Relaxed surfaces of KNb2Hf4N9 (Cmcm)

Miller indices refer to the conventional cell with roughly a = 9.6 Å, b = 5.6 Å, c = 18.8 Å. A slab's termination, or an adsorbate's site, needn't be the most stable one. Unless it was free, the lattice is the bulk crystal's, which may come from another functional.

A (001) slab (16 Hf, 4 K, 36 N and 8 Nb atoms), relaxed in r2SCAN:
64
Lattice="5.562 0 0 0.0084 9.6289 0 0 0 34.301" pbc="T T F"
K 2.813 4.743 8.082
N 3.744 0.062 10.15
N 0.858 1.622 10.162
N 3.736 3.181 10.155
N 0.99 4.869 10.162
N 3.637 6.381 10.151
N 0.973 7.943 10.172
Nb 4.638 1.593 10.901
Nb 1.862 6.427 10.97
Hf 4.64 8.021 11.031
Hf 1.85 9.626 11.029
Hf 1.871 3.196 11.113
Hf 4.663 4.8 11.11
N 5.551 0.007 12.433
N 2.762 1.598 12.458
N 0.021 3.232 12.48
N 2.796 4.81 12.493
N 5.558 6.409 12.473
N 2.803 8.021 12.45
Hf 3.697 0.014 13.827
Hf 0.919 1.613 13.849
Hf 0.928 4.823 13.886
Hf 3.711 6.435 13.864
Nb 3.71 3.217 14.009
Nb 0.932 8.021 13.979
N 4.606 1.649 14.759
N 1.931 3.217 14.786
N 4.586 4.76 14.795
N 1.831 6.479 14.776
N 4.72 8.05 14.761
N 1.81 9.57 14.752
K 5.535 0.043 17.129
K 2.758 4.857 17.172
N 4.608 1.665 19.525
N 1.935 3.236 19.54
N 4.587 4.755 19.549
N 1.829 6.463 19.542
N 4.716 8.032 19.515
N 1.81 9.574 19.506
Nb 3.709 3.207 20.322
Nb 0.934 8.032 20.292
Hf 3.705 0.008 20.415
Hf 0.926 1.62 20.437
Hf 0.92 4.829 20.474
Hf 3.704 6.427 20.452
N 2.773 1.595 21.828
N 5.548 6.412 21.843
N 2.806 8.047 21.821
N 0.02 9.624 21.808
N 0.017 3.206 21.851
N 2.774 4.822 21.868
Hf 4.656 8.01 23.188
Hf 1.886 9.615 23.191
Nb 4.639 1.613 23.331
Hf 1.855 3.206 23.27
Hf 4.626 4.811 23.272
Nb 1.862 6.407 23.4
N 3.767 0.055 24.139
N 3.749 3.128 24.129
N 3.643 6.436 24.139
N 0.959 7.996 24.146
N 0.852 1.567 24.15
N 0.967 4.876 24.151
K 0.037 9.557 26.219

A (001) slab (8 Hf, 2 K, 18 N and 4 Nb atoms), relaxed in r2SCAN with the first 13 atoms held:
32
Lattice="5.5578 0 0 2.7789 4.8181 0 0 0 31.9245" pbc="T T F"
N 0 0 12.465
N 2.779 1.624 12.465
N 5.558 3.194 12.465
Hf 4.619 1.606 13.857
Hf 7.397 3.212 13.857
Nb 1.85 0 13.994
N 3.646 0 14.768
N 0.95 1.532 14.774
N 3.729 3.286 14.774
K 5.505 0 17.151
N 3.646 0 19.533
N 0.95 1.532 19.527
N 3.729 3.286 19.527
K 0.062 0 7.964
N 4.61 1.528 10.149
N 7.389 3.29 10.149
N 1.907 0 10.154
Nb 3.706 0 10.953
Hf 0.942 1.608 11.093
Hf 3.721 3.21 11.093
Nb 1.85 0 20.324
Hf 4.618 1.609 20.473
Hf 7.397 3.209 20.473
N 0.007 0 21.821
N 2.776 1.624 21.816
N 5.555 3.194 21.816
Hf 0.934 1.601 23.272
Hf 3.713 3.217 23.272
Nb 3.716 0 23.374
N 1.932 0 24.104
N 4.6 1.544 24.109
N 7.379 3.274 24.109
